Relaxed surfaces of SmCa2Ir2 (C2/m)

Miller indices refer to the conventional cell with roughly a = 13.6 Å, b = 4.3 Å, c = 9.0 Å, beta = 109.2°. A slab's termination, or an adsorbate's site, needn't be the most stable one. Unless it was free, the lattice is the bulk crystal's, which may come from another functional.

A (001) slab (4 Ca, 4 Ir and 2 Sm atoms), relaxed in RPBE:
10
Lattice="4.4077 0 0 -2.2039 6.904 0 0 0 22.1769" pbc="T T F"
Ca 2.205 6.143 7.913
Ca 2.205 2.466 8.176
Ir 0.001 4.256 9.166
Ir 0.001 6.742 9.836
Sm 0 1.931 10.961
Sm 2.204 4.973 11.216
Ir 2.203 0.162 12.341
Ir 2.203 2.648 13.011
Ca -0.001 4.438 14.001
Ca -0.001 0.761 14.264

A (001) slab with N added as an adsorbate (8 Ca, 8 Ir, 1 N and 4 Sm atoms), relaxed in RPBE with the first 12 atoms held:
21
Lattice="2.2039 6.904 0 -8.8155 0 0 0 0 22.1769" pbc="T T F"
Ca -6.61 6.143 6.663
Ca -2.203 6.143 6.663
Ca -6.61 2.466 6.926
Ca -2.203 2.466 6.926
Ir -4.407 4.256 7.916
Ir 0.001 4.256 7.916
Ir -4.406 6.742 8.586
Ir 0.001 6.742 8.586
Sm -4.408 1.931 9.711
Sm 0 1.931 9.711
Sm -6.612 4.973 9.966
Sm -2.204 4.973 9.966
Ir -2.268 0.245 11.047
Ir -6.55 0.308 11.057
Ir -2.242 2.683 11.746
Ir -6.593 2.646 11.915
N -6.601 4.53 12.483
Ca -0.126 4.4 12.838
Ca -4.271 4.499 12.833
Ca -0.019 0.113 12.883
Ca -4.348 0.805 13.064

A (001) slab with N added as an adsorbate (8 Ca, 8 Ir, 1 N and 4 Sm atoms), relaxed in RPBE with the first 12 atoms held:
21
Lattice="2.2039 6.904 0 -8.8155 0 0 0 0 22.1769" pbc="T T F"
Ca -6.61 6.143 6.663
Ca -2.203 6.143 6.663
Ca -6.61 2.466 6.926
Ca -2.203 2.466 6.926
Ir -4.407 4.256 7.916
Ir 0.001 4.256 7.916
Ir -4.406 6.742 8.586
Ir 0.001 6.742 8.586
Sm -4.408 1.931 9.711
Sm 0 1.931 9.711
Sm -6.612 4.973 9.966
Sm -2.204 4.973 9.966
Ir -2.23 0.146 11.095
Ir -6.606 0.193 11.072
Ir -6.616 2.741 11.626
Ir -2.185 2.618 11.748
Ca 0.004 4.382 12.724
Ca -4.407 4.277 12.929
N -4.408 6.544 12.925
Ca -4.438 0.591 13.091
Ca 0.04 0.648 13.083

A (001) slab (8 Ca, 8 Ir and 4 Sm atoms), relaxed in RPBE with the first 12 atoms held:
20
Lattice="2.2039 6.904 0 -8.8155 0 0 0 0 22.1769" pbc="T T F"
Ca -6.61 6.143 6.663
Ca -2.203 6.143 6.663
Ca -6.61 2.466 6.926
Ca -2.203 2.466 6.926
Ir -4.407 4.256 7.916
Ir 0.001 4.256 7.916
Ir -4.406 6.742 8.586
Ir 0.001 6.742 8.586
Sm -4.408 1.931 9.711
Sm 0 1.931 9.711
Sm -6.612 4.973 9.966
Sm -2.204 4.973 9.966
Ir -6.614 0.177 11.088
Ir -2.207 0.172 11.089
Ir -6.607 2.656 11.764
Ir -2.2 2.653 11.762
Ca -4.404 4.446 12.755
Ca -0.001 4.442 12.757
Ca -4.408 0.771 13.016
Ca -0.001 0.761 13.013
